Relaxed point defects in SrCa3Hf4O12 (Pm)

Each is one defect in a periodic cell, named by the atoms that it adds and removes. Nearby atoms may have rearranged, and its site needn't be the most stable one. Unless it was free, the lattice is the bulk crystal's, which may come from another functional.

One O vacancy (Ca12Hf16O47Sr4), relaxed in r2SCAN:
79
Lattice="-11.2206 0 0.0005 -5.601 8.0219 -5.7522 0 -16.0438 0" pbc="T T T"
Sr -11.23 -8.015 -5.737
Sr -5.58 -8.013 -5.731
Hf -14.074 -5.979 -5.515
Hf -8.457 -5.993 -5.548
Hf -14.069 -2.025 -5.532
Hf -8.467 -2.027 -5.532
Hf -14.063 2.031 -5.541
Hf -8.457 2.039 -5.54
Hf -14.08 5.99 -5.54
Hf -8.459 5.993 -5.547
O -13.693 -8.001 -5.281
O -8.012 -8.021 -5.325
O -13.628 0.004 -5.309
O -8.025 0.005 -5.329
Ca -11.323 -4.002 -5.238
Ca -5.722 -3.987 -5.249
Ca -11.324 4.015 -5.241
Ca -5.702 4.02 -5.232
O -4.516 -9.753 -4.353
O -10.1 -9.694 -4.339
O -10.087 -6.343 -4.329
O -10.104 -1.663 -4.329
O -4.493 -1.671 -4.328
O -10.088 1.673 -4.319
O -4.487 1.685 -4.329
O -12.896 -5.558 -3.858
O -7.272 -5.574 -3.867
O -12.909 2.47 -3.854
O -12.921 -10.456 -3.843
O -7.321 -10.475 -3.84
O -12.914 -2.454 -3.843
O -7.308 -2.454 -3.847
O -7.31 2.458 -3.845
Ca -2.887 -8.057 -2.886
Ca -8.53 -8.024 -2.945
Ca -8.553 0.018 -2.938
Ca -2.926 0.003 -2.928
O -10.698 -12.027 -2.841
O -5.101 -12.035 -2.825
O -10.69 -4.002 -2.838
O -5.109 -4.012 -2.833
Hf -11.252 -10.043 -2.652
Hf -5.658 -10.046 -2.653
Hf -5.629 -5.993 -2.667
O -11.794 -8.013 -2.562
O -6.195 -8.012 -2.589
Hf -11.247 -5.988 -2.646
Hf -11.263 -2.017 -2.641
Hf -5.657 -2.013 -2.646
Hf -11.268 2.03 -2.644
Hf -5.656 2.023 -2.647
O -11.827 0.007 -2.545
O -6.231 0.003 -2.549
Ca -8.404 -12.029 -2.398
Ca -2.794 -12.024 -2.404
Ca -8.393 -4.021 -2.415
Ca -2.809 -4.027 -2.43
O -9.569 -9.611 -1.504
O -3.974 -9.621 -1.502
O -9.556 -6.426 -1.513
O -3.959 -6.424 -1.516
O -9.57 -1.575 -1.508
O -3.968 -1.582 -1.508
O -9.594 1.598 -1.468
O -3.975 1.583 -1.501
O -1.193 -13.586 -0.968
O -1.176 -10.425 -0.951
O -6.785 -13.611 -0.936
O -6.779 -10.437 -0.939
O -6.763 -5.604 -0.94
O -1.156 -5.599 -0.938
O -6.774 -2.412 -0.931
O -1.163 -2.434 -0.938
O -9.04 -12.027 -0.017
O -3.435 -12.03 -0.021
Sr -11.217 -8.015 -0.003
Sr -5.604 -8.012 -0.01
O -9.035 -4.01 -0.042
O -3.439 -4.009 -0.039
